Relaxed structures from a DFT study of Ru on Al's site in Al2O3 (R-3c)

They can include metastable forms and reference structures, such as a clean host or a free molecule. Learned potentials proposed many of the starting structures, and made any amorphous part.

A periodic cell (Al75O114Ru, net moment 1 μB), relaxed in DD-r2SCAN (32.2% exact exchange):
190
Lattice="4.7188 10.8976 -4.2966 7.0782 -9.5354 -4.2966 -11.797 -1.3622 -4.2966" pbc="T T T"
O -0.727 -1.474 -11.812
O 1.635 0.111 -11.819
O -0.914 1.364 -11.818
Al -0.001 -0.001 -10.984
Al 0.002 -2.726 -10.503
Al -2.36 1.363 -10.504
Al 2.359 1.362 -10.513
O -1.636 -5.335 -9.664
O -3.805 -4.082 -9.663
O 0.913 -4.088 -9.665
O -1.635 -2.834 -9.667
O 3.08 -2.836 -9.67
O -3.993 -1.251 -9.671
O 0.721 -1.253 -9.672
O 5.442 -1.252 -9.67
O -1.447 -0.001 -9.67
O 3.273 0 -9.674
O -3.994 1.252 -9.667
O 0.722 1.252 -9.674
O 5.442 1.251 -9.672
O -1.637 2.836 -9.67
O 3.082 2.835 -9.674
O -3.804 4.085 -9.666
O 0.913 4.087 -9.672
O -1.638 5.339 -9.665
Al -4.724 -5.442 -8.824
Al 0 -5.448 -8.829
Al -2.36 -1.363 -8.831
Al 2.359 -1.363 -8.843
Al 7.078 -1.362 -8.831
Al -4.715 2.724 -8.828
Al -0.001 2.725 -8.843
Al 4.719 2.725 -8.843
Al -2.36 6.81 -8.829
Al -4.718 -8.167 -8.351
Al -2.359 -4.088 -8.355
Al 2.356 -4.088 -8.356
Al -4.714 0.001 -8.352
Al -0.007 0 -8.363
Al 4.722 -0.006 -8.363
Al 9.437 0.001 -8.355
Al -2.359 4.089 -8.356
Al 2.362 4.092 -8.363
Al -4.725 8.171 -8.351
O -0.915 -9.537 -7.522
O -3.081 -8.283 -7.522
O -5.446 -6.7 -7.512
O -0.722 -6.702 -7.521
O -3.273 -5.445 -7.516
O 1.445 -5.449 -7.518
O -5.444 -4.2 -7.516
O -0.723 -4.199 -7.519
O 3.989 -4.194 -7.518
O -3.076 -2.616 -7.518
O 1.63 -2.617 -7.522
O 6.353 -2.611 -7.52
O -5.601 -1.379 -7.521
O -0.913 -1.362 -7.52
O 3.804 -1.372 -7.533
O 8.522 -1.356 -7.518
O -3.079 -0.111 -7.52
O 1.635 -0.116 -7.539
O 6.354 -0.11 -7.52
O -5.425 1.48 -7.514
O -0.731 1.477 -7.533
O 4 1.474 -7.539
O 8.716 1.473 -7.519
O -3.268 2.728 -7.518
O 1.441 2.728 -7.539
O 6.169 2.72 -7.522
O -5.44 3.977 -7.518
O -0.723 3.982 -7.522
O 4.004 3.98 -7.533
O 8.714 3.976 -7.518
O -7.799 5.559 -7.516
O -3.083 5.559 -7.518
O 1.636 5.557 -7.52
O -5.632 6.807 -7.512
O -0.916 6.811 -7.519
O -3.084 8.063 -7.521
Al -7.079 -6.811 -6.682
Al -2.36 -6.81 -6.687
Al 2.359 -6.81 -6.682
Al -4.709 -2.732 -6.681
Al -0.007 -2.727 -6.682
Al 4.719 -2.724 -6.684
Al 9.439 -2.712 -6.681
Al -7.059 1.384 -6.669
Al -2.36 1.361 -6.684
Al 2.359 1.362 -6.75
Al 7.083 1.358 -6.682
Al -4.719 5.448 -6.682
Al 4.717 5.449 -6.684
Al 0 5.456 -6.682
Al -2.359 9.535 -6.687
Al 2.359 -9.533 -6.206
Al -4.721 -5.45 -6.206
Al 0 -5.45 -6.207
Al 4.711 -5.442 -6.206
Al -7.061 -1.359 -6.194
Al -2.362 -1.364 -6.208
Al 2.352 -1.388 -6.225
Al 7.08 -1.363 -6.208
Al -9.45 2.738 -6.194
Al -4.71 2.727 -6.206
Al -0.019 2.743 -6.225
Al 4.744 2.731 -6.225
Al -2.361 6.811 -6.208
Al 2.358 6.813 -6.208
Al 7.076 6.801 -6.206
O 3.083 -8.063 -5.368
O 0.915 -6.812 -5.374
O 5.625 -6.809 -5.37
O -1.637 -5.559 -5.373
O 3.079 -5.56 -5.369
O -8.714 -3.984 -5.37
O -3.996 -3.979 -5.37
O 0.721 -3.979 -5.37
O 5.438 -3.975 -5.368
O -6.162 -2.727 -5.368
O -1.447 -2.728 -5.374
O 3.27 -2.731 -5.373
O -8.715 -1.475 -5.376
O -3.992 -1.475 -5.366
O 0.721 -1.477 -5.372
O 5.448 -1.479 -5.371
O -1.646 0.107 -5.371
O 3.13 0.069 -5.435
O 0.853 1.341 -5.435
O -8.523 1.364 -5.376
O -3.803 1.364 -5.368
O 5.636 1.363 -5.372
O -6.35 2.618 -5.37
O -1.642 2.619 -5.373
O 3.093 2.676 -5.435
O -3.996 4.199 -5.369
O 0.719 4.2 -5.372
O 5.448 4.198 -5.373
O -1.448 5.451 -5.37
O 3.275 5.457 -5.371
O 0.72 6.703 -5.374
O 5.441 6.697 -5.368
O 3.077 8.281 -5.366
O 0.911 9.536 -5.37
O 7.79 -5.547 -5.348
O -6.34 0.113 -5.348
Al 4.717 -8.173 -4.532
Al -2.361 -4.087 -4.535
Al 2.356 -4.09 -4.531
Al -9.438 0 -4.543
Al -4.711 0 -4.528
Al -0.022 -0.02 -4.525
Al 4.746 -0.009 -4.525
Al -2.362 4.09 -4.531
Al 2.353 4.115 -4.525
Al 4.714 8.166 -4.528
Al 2.361 -6.813 -4.06
Al -4.72 -2.725 -4.058
Al -0.002 -2.73 -4.055
Al 4.716 -2.727 -4.059
Al -7.074 1.358 -4.055
Al -2.361 1.365 -4.059
Ru 2.359 1.362 -4.095
Al 4.721 5.448 -4.059
Al -0.004 5.452 -4.055
O 1.637 -5.346 -3.221
O -0.916 -4.09 -3.223
O 3.804 -4.089 -3.221
O 1.634 -2.853 -3.218
O -3.088 -2.84 -3.221
O -5.439 -1.254 -3.219
O -0.754 -1.271 -3.225
O 3.997 -1.251 -3.226
O 1.379 -0.108 -3.179
O -3.275 0.002 -3.22
O -0.723 1.25 -3.226
O 4.122 1.249 -3.179
O -5.44 1.254 -3.216
O -3.085 2.836 -3.221
O 1.575 2.946 -3.179
O -0.929 4.097 -3.218
O 3.803 4.087 -3.226
O 1.635 5.375 -3.225
Al -2.371 -1.367 -2.385
Al 2.368 -1.39 -2.372
Al -0.029 2.73 -2.372
Al -0.007 -0.017 -1.898
O 0.908 -1.378 -1.051
O -1.641 -0.112 -1.071
O 0.72 1.473 -1.079

A periodic cell (Al75O114Ru, charge -1), relaxed in DD-r2SCAN (32.2% exact exchange):
190
Lattice="4.7188 10.8976 -4.2966 7.0782 -9.5354 -4.2966 -11.797 -1.3622 -4.2966" pbc="T T T"
O -0.721 -1.474 -11.816
O 1.629 0.103 -11.822
O -0.912 1.365 -11.817
Al -0.005 -0.001 -10.975
Al 0 -2.726 -10.505
Al 2.355 1.337 -10.528
Al -2.356 1.364 -10.498
O 3.157 2.756 -9.782
O 0.807 4.061 -9.782
O -1.637 -5.337 -9.681
O -3.807 -4.085 -9.674
O 0.918 -4.089 -9.675
O -1.638 -2.834 -9.673
O 3.081 -2.837 -9.668
O -3.996 -1.256 -9.665
O 0.721 -1.258 -9.667
O 5.439 -1.251 -9.666
O -1.448 -0.007 -9.672
O 3.27 -0.016 -9.676
O -3.988 1.247 -9.657
O 0.721 1.242 -9.672
O 5.446 1.247 -9.665
O -1.644 2.832 -9.665
O -3.803 4.087 -9.666
O -1.65 5.348 -9.676
Al -4.717 -5.451 -8.843
Al -0.003 -5.45 -8.843
Al -2.359 -1.364 -8.828
Al 2.356 -1.365 -8.829
Al 7.072 -1.352 -8.822
Al -4.708 2.724 -8.822
Al 0.016 2.729 -8.818
Al 4.706 2.736 -8.818
Al -2.361 6.814 -8.829
Al -4.719 -8.169 -8.358
Al -2.356 -4.089 -8.358
Al 2.361 -4.088 -8.358
Al -4.721 -0.002 -8.355
Al 4.716 0.006 -8.359
Al 9.439 -0.001 -8.355
Al -2.354 4.085 -8.359
Ru 2.359 4.086 -8.435
Al -4.722 8.172 -8.358
Al -0.003 0.006 -8.349
O -0.91 -9.561 -7.555
O -5.467 -6.692 -7.555
O -0.703 -4.18 -7.555
O -3.08 -8.291 -7.548
O -0.719 -6.695 -7.548
O 1.455 -5.452 -7.525
O -3.282 -5.448 -7.548
O -5.445 -4.187 -7.525
O 3.995 -4.196 -7.52
O -3.082 -2.618 -7.52
O 1.639 -2.621 -7.52
O 6.35 -2.614 -7.51
O -5.635 -1.364 -7.519
O -0.916 -1.363 -7.519
O 3.807 -1.364 -7.52
O 8.525 -1.356 -7.512
O -3.092 -0.12 -7.515
O 1.635 -0.132 -7.514
O 6.354 -0.115 -7.514
O -0.772 1.445 -7.521
O -5.438 1.468 -7.512
O 3.997 1.465 -7.52
O 8.726 1.469 -7.515
O 1.347 2.59 -7.459
O -3.278 2.727 -7.514
O 6.212 2.695 -7.521
O -5.439 3.98 -7.51
O -0.73 3.978 -7.52
O 4.161 3.958 -7.459
O 8.716 3.975 -7.519
O -7.799 5.558 -7.521
O -3.085 5.558 -7.52
O 1.568 5.711 -7.459
O -5.632 6.81 -7.52
O -0.933 6.823 -7.514
O -3.09 8.064 -7.52
Al -7.078 -6.813 -6.684
Al -2.36 -6.811 -6.682
Al 2.362 -6.814 -6.678
Al -4.718 -2.72 -6.678
Al -0.002 -2.724 -6.684
Al 4.716 -2.723 -6.683
Al 9.437 -2.724 -6.687
Al -7.078 1.362 -6.687
Al -2.373 1.355 -6.681
Al 2.362 1.351 -6.68
Al 7.09 1.354 -6.681
Al -4.717 5.449 -6.683
Al -0.012 5.451 -6.68
Al 4.726 5.457 -6.68
Al -2.359 9.536 -6.684
Al 2.355 -9.533 -6.202
Al -4.739 -5.433 -6.231
Al 0.023 -5.44 -6.231
Al 4.719 -5.448 -6.208
Al -7.08 -1.362 -6.208
Al -2.36 -1.367 -6.202
Al 2.356 -1.366 -6.208
Al 7.076 -1.364 -6.206
Al -9.438 2.724 -6.223
Al -4.72 2.727 -6.206
Al -0.001 2.701 -6.201
Al 4.738 2.736 -6.201
Al -2.362 6.815 -6.208
Al 2.339 6.822 -6.201
Al 7.082 6.81 -6.208
O -1.607 -5.455 -5.485
O 3.089 -8.061 -5.375
O 0.922 -6.807 -5.375
O 5.631 -6.813 -5.376
O 3.088 -5.557 -5.37
O 7.799 -5.56 -5.385
O -8.717 -3.976 -5.371
O -4.005 -3.971 -5.375
O 0.737 -3.971 -5.379
O 5.44 -3.971 -5.378
O -6.17 -2.72 -5.37
O -1.445 -2.718 -5.368
O 3.274 -2.724 -5.371
O -8.72 -1.476 -5.378
O -4.002 -1.467 -5.375
O 0.722 -1.475 -5.369
O 5.44 -1.469 -5.369
O -6.354 0.111 -5.376
O -1.646 0.105 -5.36
O 3.082 0.103 -5.37
O -8.523 1.361 -5.385
O -3.809 1.363 -5.369
O 5.636 1.361 -5.366
O -6.354 2.614 -5.378
O -1.641 2.611 -5.366
O 3.083 2.606 -5.37
O -3.993 4.196 -5.369
O 0.715 4.199 -5.37
O -1.453 5.452 -5.37
O 3.278 5.454 -5.37
O 5.447 6.704 -5.37
O 3.08 8.288 -5.366
O 0.913 9.545 -5.36
O 0.903 1.34 -5.333
O 5.465 4.199 -5.333
O 0.708 6.721 -5.333
Al 2.359 4.086 -4.56
Al 4.719 -8.171 -4.531
Al -2.364 -4.104 -4.521
Al 2.362 -4.088 -4.532
Al -9.438 0.003 -4.546
Al -4.722 0 -4.531
Al -0.007 -0.01 -4.525
Al 4.716 0.002 -4.534
Al -2.357 4.087 -4.534
Al 4.717 8.17 -4.534
Al 2.355 -6.816 -4.053
Al -4.713 -2.725 -4.053
Al -0.005 -2.729 -4.063
Al 4.718 -2.722 -4.062
Al -7.083 1.36 -4.061
Al -2.361 1.364 -4.058
Al 2.35 1.36 -4.061
Al 4.724 5.442 -4.061
Al 0.002 5.457 -4.061
O 1.656 -5.329 -3.218
O -0.909 -4.082 -3.223
O 3.809 -4.081 -3.223
O -3.082 -2.779 -3.224
O 1.636 -2.832 -3.224
O -5.442 -1.25 -3.223
O -0.719 -1.25 -3.218
O 3.994 -1.253 -3.223
O -3.277 0.012 -3.218
O 1.447 -0.005 -3.213
O 3.993 1.25 -3.224
O -5.446 1.253 -3.224
O -0.73 1.25 -3.215
O -3.083 2.837 -3.223
O 1.634 2.835 -3.226
O -0.915 4.089 -3.224
O 3.804 4.084 -3.226
O 1.638 5.339 -3.226
Al 2.358 -1.365 -2.386
Al -2.36 -1.347 -2.384
Al -0.001 2.724 -2.39
Al 0.002 -0.001 -1.909
O 0.911 -1.365 -1.072
O -1.634 -0.108 -1.072
O 0.721 1.47 -1.081

A periodic cell (Al75O114Ru, charge +1, net moment 2 μB), relaxed in r2SCAN:
190
Lattice="4.7594 10.9914 -4.332 7.1392 -9.6175 -4.332 -11.8986 -1.3739 -4.332" pbc="T T T"
O -0.73 -1.486 -11.916
O 1.65 0.112 -11.917
O -0.922 1.374 -11.914
Al -0.002 -0.002 -11.077
Al 0 -2.75 -10.588
Al -2.381 1.374 -10.587
Al 2.379 1.374 -10.595
O 0.726 -1.263 -9.753
O 0.923 4.122 -9.75
O -1.648 -5.382 -9.744
O -3.836 -4.124 -9.747
O 0.922 -4.121 -9.745
O -1.651 -2.859 -9.748
O 3.108 -2.86 -9.748
O -4.032 -1.264 -9.749
O 5.488 -1.264 -9.747
O -1.46 -0.001 -9.748
O 3.3 0.001 -9.749
O -4.032 1.261 -9.746
O 0.729 1.262 -9.75
O 5.487 1.261 -9.749
O -1.653 2.859 -9.748
O 3.108 2.858 -9.749
O -3.837 4.119 -9.744
O -1.651 5.383 -9.744
Al -4.763 -5.492 -8.901
Al 0.002 -5.492 -8.9
Al -2.382 -1.377 -8.91
Al 2.378 -1.377 -8.925
Al 7.141 -1.375 -8.909
Al -4.756 2.748 -8.902
Al -0.004 2.749 -8.923
Al 4.761 2.749 -8.923
Al -2.376 6.864 -8.899
Al -4.761 -8.24 -8.411
Al -2.381 -4.123 -8.421
Al 2.377 -4.124 -8.422
Al -4.749 0.008 -8.419
Al -0.014 -0.003 -8.434
Al 4.767 -0.009 -8.431
Al 9.517 -0.002 -8.42
Al -2.381 4.124 -8.422
Al 2.382 4.134 -8.432
Al -4.761 8.242 -8.407
O -0.923 -9.62 -7.583
O -3.108 -8.356 -7.585
O -5.492 -6.758 -7.577
O -0.729 -6.76 -7.581
O -3.303 -5.495 -7.581
O 1.456 -5.495 -7.578
O -5.49 -4.235 -7.579
O -0.732 -4.235 -7.579
O 4.025 -4.23 -7.579
O -3.106 -2.638 -7.581
O 1.643 -2.638 -7.582
O 6.409 -2.636 -7.582
O -5.662 -1.381 -7.579
O -0.923 -1.373 -7.581
O 3.834 -1.376 -7.582
O 8.597 -1.374 -7.582
O -3.107 -0.112 -7.583
O 1.646 -0.12 -7.597
O 6.409 -0.113 -7.581
O -5.48 1.491 -7.576
O -0.731 1.489 -7.585
O 4.034 1.484 -7.59
O 8.791 1.484 -7.58
O 6.22 2.742 -7.582
O -3.298 2.751 -7.579
O 1.454 2.755 -7.593
O -5.487 4.011 -7.579
O -0.727 4.017 -7.582
O 4.03 4.006 -7.578
O 8.788 4.01 -7.579
O -7.868 5.605 -7.581
O -3.108 5.607 -7.579
O 1.652 5.608 -7.581
O -5.682 6.868 -7.579
O -0.922 6.872 -7.579
O -3.109 8.133 -7.581
Al 2.371 1.37 -6.852
Al -7.14 -6.871 -6.738
Al -2.381 -6.868 -6.744
Al 2.377 -6.869 -6.738
Al -4.75 -2.759 -6.737
Al -0.012 -2.752 -6.742
Al 4.762 -2.75 -6.741
Al 9.521 -2.74 -6.737
Al -7.117 1.41 -6.714
Al -2.385 1.373 -6.743
Al 7.148 1.366 -6.741
Al -4.759 5.496 -6.738
Al 0.002 5.508 -6.741
Al 4.758 5.498 -6.741
Al -2.378 9.617 -6.743
Al 2.379 -9.616 -6.254
Al -4.761 -5.497 -6.255
Al 0 -5.494 -6.255
Al 4.746 -5.489 -6.253
Al -2.39 -1.379 -6.264
Al 2.368 -1.411 -6.284
Al 7.147 -1.379 -6.262
Al -4.749 2.754 -6.253
Al -0.028 2.778 -6.278
Al 4.798 2.753 -6.281
Al -2.38 6.868 -6.254
Al 2.379 6.878 -6.261
Al 7.138 6.855 -6.252
Al -7.115 -1.383 -6.231
Al -9.522 2.761 -6.228
O 3.166 0.087 -5.461
O 0.867 1.347 -5.473
O 3.105 -8.131 -5.412
O 0.92 -6.868 -5.414
O 5.673 -6.87 -5.414
O -1.65 -5.606 -5.414
O 3.104 -5.606 -5.412
O 7.86 -5.605 -5.404
O -8.787 -4.017 -5.411
O -4.029 -4.012 -5.415
O 0.729 -4.006 -5.413
O 5.484 -4.012 -5.412
O -6.214 -2.755 -5.411
O -1.456 -2.743 -5.415
O 3.3 -2.748 -5.413
O -8.784 -1.485 -5.425
O -4.032 -1.488 -5.414
O 0.735 -1.477 -5.41
O 5.5 -1.498 -5.417
O -6.404 0.114 -5.406
O -1.671 0.108 -5.421
O -8.596 1.373 -5.421
O -3.839 1.377 -5.412
O 5.679 1.374 -5.412
O -6.407 2.642 -5.413
O -1.655 2.639 -5.414
O 3.103 2.673 -5.45
O -4.03 4.236 -5.412
O 0.732 4.229 -5.411
O 5.489 4.231 -5.414
O -1.457 5.495 -5.413
O 3.304 5.507 -5.418
O 0.73 6.757 -5.416
O 5.489 6.756 -5.413
O 3.109 8.358 -5.417
O 0.92 9.617 -5.415
Al 4.751 -8.242 -4.567
Al -2.38 -4.119 -4.577
Al 2.379 -4.124 -4.571
Al -9.519 0 -4.576
Al -4.755 0 -4.57
Al -0.062 -0.032 -4.582
Al 4.822 -0.03 -4.564
Al -2.384 4.126 -4.57
Al 2.373 4.186 -4.561
Al 4.757 8.24 -4.571
Al 2.38 -6.869 -4.09
Al 0.003 -2.758 -4.086
Al 4.759 -2.759 -4.089
Al -4.758 -2.747 -4.088
Al -7.137 1.372 -4.079
Al -2.392 1.382 -4.089
Ru 2.378 1.359 -4.144
Al -0.013 5.5 -4.087
Al 4.768 5.5 -4.088
O -3.108 -2.859 -3.25
O 4.035 -1.255 -3.253
O -0.723 1.255 -3.257
O 3.828 4.12 -3.256
O 1.649 -5.387 -3.247
O -0.922 -4.122 -3.249
O 3.835 -4.123 -3.246
O 1.653 -2.862 -3.243
O -5.487 -1.263 -3.248
O -0.732 -1.265 -3.248
O -3.301 0.002 -3.248
O 1.442 -0.049 -3.222
O -5.488 1.264 -3.245
O 4.12 1.277 -3.229
O -3.112 2.862 -3.246
O 1.606 2.92 -3.211
O -0.933 4.126 -3.245
O 1.645 5.396 -3.247
Al -2.391 -1.376 -2.406
Al 2.406 -1.415 -2.372
Al -0.045 2.753 -2.383
Al -0.026 -0.009 -1.892
O 0.923 -1.376 -1.078
O -1.661 -0.11 -1.079
O 0.726 1.481 -1.092

A periodic cell (Al75O114Ru, net moment 1 μB), relaxed in r2SCAN:
190
Lattice="4.7594 10.9914 -4.332 7.1392 -9.6175 -4.332 -11.8986 -1.3739 -4.332" pbc="T T T"
O -0.733 -1.487 -11.909
O 1.649 0.112 -11.916
O -0.922 1.375 -11.915
Al -0.001 -0.001 -11.076
Al 0.001 -2.749 -10.587
Al -2.38 1.375 -10.588
Al 2.379 1.374 -10.598
O 0.727 -1.263 -9.752
O 3.301 0 -9.754
O 0.728 1.262 -9.754
O 5.489 1.262 -9.752
O 3.108 2.859 -9.754
O 0.921 4.123 -9.752
O -1.65 -5.38 -9.743
O -3.838 -4.117 -9.742
O 0.921 -4.123 -9.744
O -1.65 -2.858 -9.746
O 3.107 -2.86 -9.75
O -4.027 -1.262 -9.75
O 5.488 -1.263 -9.749
O -1.459 -0.001 -9.749
O -4.028 1.263 -9.746
O -1.651 2.861 -9.75
O -3.836 4.12 -9.745
O -1.652 5.385 -9.744
Al -4.764 -5.489 -8.899
Al 0 -5.495 -8.903
Al -2.38 -1.375 -8.906
Al 2.379 -1.374 -8.919
Al 7.139 -1.374 -8.906
Al -4.756 2.747 -8.902
Al -0.001 2.748 -8.919
Al 4.759 2.748 -8.919
Al -2.38 6.869 -8.903
Al -4.759 -8.238 -8.418
Al -2.38 -4.122 -8.421
Al 2.377 -4.123 -8.423
Al -4.755 0.001 -8.418
Al -0.007 0 -8.429
Al 4.762 -0.006 -8.429
Al 9.519 0 -8.421
Al -2.38 4.124 -8.423
Al 2.383 4.127 -8.429
Al -4.766 8.241 -8.418
O -0.923 -9.619 -7.584
O -3.108 -8.355 -7.584
O -5.492 -6.758 -7.574
O -0.728 -6.76 -7.583
O -3.302 -5.492 -7.577
O 1.457 -5.496 -7.58
O -5.49 -4.236 -7.578
O -0.73 -4.235 -7.581
O 4.023 -4.23 -7.58
O -3.102 -2.639 -7.579
O 1.644 -2.64 -7.584
O 6.408 -2.634 -7.581
O -5.65 -1.391 -7.582
O -0.921 -1.373 -7.582
O 3.836 -1.384 -7.595
O 8.595 -1.367 -7.579
O -3.106 -0.112 -7.581
O 1.649 -0.117 -7.601
O 6.408 -0.111 -7.582
O -5.472 1.493 -7.576
O -0.737 1.491 -7.595
O 4.035 1.486 -7.601
O 8.791 1.486 -7.581
O 6.223 2.743 -7.584
O -3.296 2.752 -7.58
O 1.454 2.751 -7.601
O -5.487 4.012 -7.58
O -0.729 4.017 -7.584
O 4.039 4.014 -7.595
O 8.789 4.01 -7.58
O -7.866 5.607 -7.578
O -3.109 5.607 -7.58
O 1.651 5.605 -7.582
O -5.681 6.866 -7.574
O -0.924 6.87 -7.581
O -3.111 8.132 -7.583
Al 2.379 1.374 -6.804
Al -7.14 -6.87 -6.739
Al -2.381 -6.869 -6.744
Al 2.379 -6.869 -6.739
Al -4.75 -2.755 -6.738
Al -0.008 -2.751 -6.738
Al 4.76 -2.747 -6.741
Al 9.52 -2.736 -6.738
Al -7.121 1.397 -6.726
Al -2.38 1.373 -6.741
Al 7.145 1.369 -6.738
Al -4.76 5.495 -6.739
Al 0.001 5.504 -6.738
Al 4.758 5.496 -6.741
Al -2.379 9.617 -6.744
Al 2.379 -9.616 -6.255
Al -4.762 -5.497 -6.255
Al 0 -5.497 -6.256
Al 4.751 -5.489 -6.255
Al -2.382 -1.375 -6.256
Al 2.37 -1.402 -6.275
Al 7.14 -1.375 -6.256
Al -4.75 2.751 -6.255
Al -0.02 2.769 -6.275
Al 4.787 2.754 -6.275
Al -2.381 6.869 -6.256
Al 2.379 6.871 -6.256
Al 7.136 6.859 -6.255
Al -7.121 -1.372 -6.242
Al -9.531 2.762 -6.242
O 3.159 0.067 -5.485
O 0.858 1.352 -5.485
O 3.121 2.702 -5.485
O 3.109 -8.132 -5.412
O 0.923 -6.871 -5.418
O 5.674 -6.868 -5.414
O -1.651 -5.607 -5.417
O 3.106 -5.608 -5.413
O 7.857 -5.595 -5.392
O -8.789 -4.018 -5.414
O -4.031 -4.013 -5.414
O 0.727 -4.014 -5.414
O 5.485 -4.009 -5.412
O -6.215 -2.751 -5.411
O -1.46 -2.751 -5.418
O 3.298 -2.755 -5.417
O -8.789 -1.488 -5.42
O -4.027 -1.488 -5.41
O 0.727 -1.49 -5.416
O 5.494 -1.491 -5.415
O -6.395 0.114 -5.392
O -1.659 0.109 -5.415
O -8.596 1.376 -5.42
O -3.835 1.376 -5.412
O 5.685 1.375 -5.416
O -6.405 2.641 -5.414
O -1.656 2.642 -5.417
O -4.031 4.235 -5.413
O 0.725 4.236 -5.416
O 5.496 4.234 -5.417
O -1.46 5.498 -5.414
O 3.303 5.503 -5.415
O 0.726 6.761 -5.418
O 5.488 6.755 -5.412
O 3.104 8.352 -5.41
O 0.919 9.618 -5.414
Al 4.758 -8.244 -4.571
Al -2.381 -4.122 -4.574
Al 2.377 -4.126 -4.57
Al -9.519 0 -4.584
Al -4.752 0 -4.567
Al -0.019 -0.017 -4.564
Al 4.783 -0.008 -4.564
Al -2.382 4.126 -4.57
Al 2.373 4.146 -4.564
Al 4.755 8.236 -4.567
Al 2.381 -6.872 -4.091
Al -0.002 -2.753 -4.086
Al 4.757 -2.75 -4.091
Al -4.761 -2.748 -4.089
Al -7.135 1.369 -4.086
Al -2.381 1.376 -4.091
Ru 2.379 1.374 -4.128
Al -0.004 5.499 -4.086
Al 4.762 5.495 -4.091
O -0.76 -1.282 -3.25
O 4.032 -1.262 -3.253
O -0.73 1.26 -3.253
O 3.835 4.123 -3.253
O 1.649 5.42 -3.25
O 1.651 -5.392 -3.248
O -0.924 -4.125 -3.249
O 3.837 -4.124 -3.248
O -3.114 -2.865 -3.247
O 1.649 -2.878 -3.244
O -5.486 -1.265 -3.245
O 1.39 -0.112 -3.205
O -3.303 0.002 -3.246
O -5.487 1.265 -3.242
O 4.16 1.259 -3.205
O -3.111 2.86 -3.248
O 1.588 2.973 -3.204
O -0.938 4.132 -3.244
Al -2.392 -1.379 -2.406
Al 2.391 -1.402 -2.394
Al -0.03 2.752 -2.394
Al -0.008 -0.017 -1.91
O 0.916 -1.389 -1.06
O -1.655 -0.113 -1.079
O 0.726 1.485 -1.088
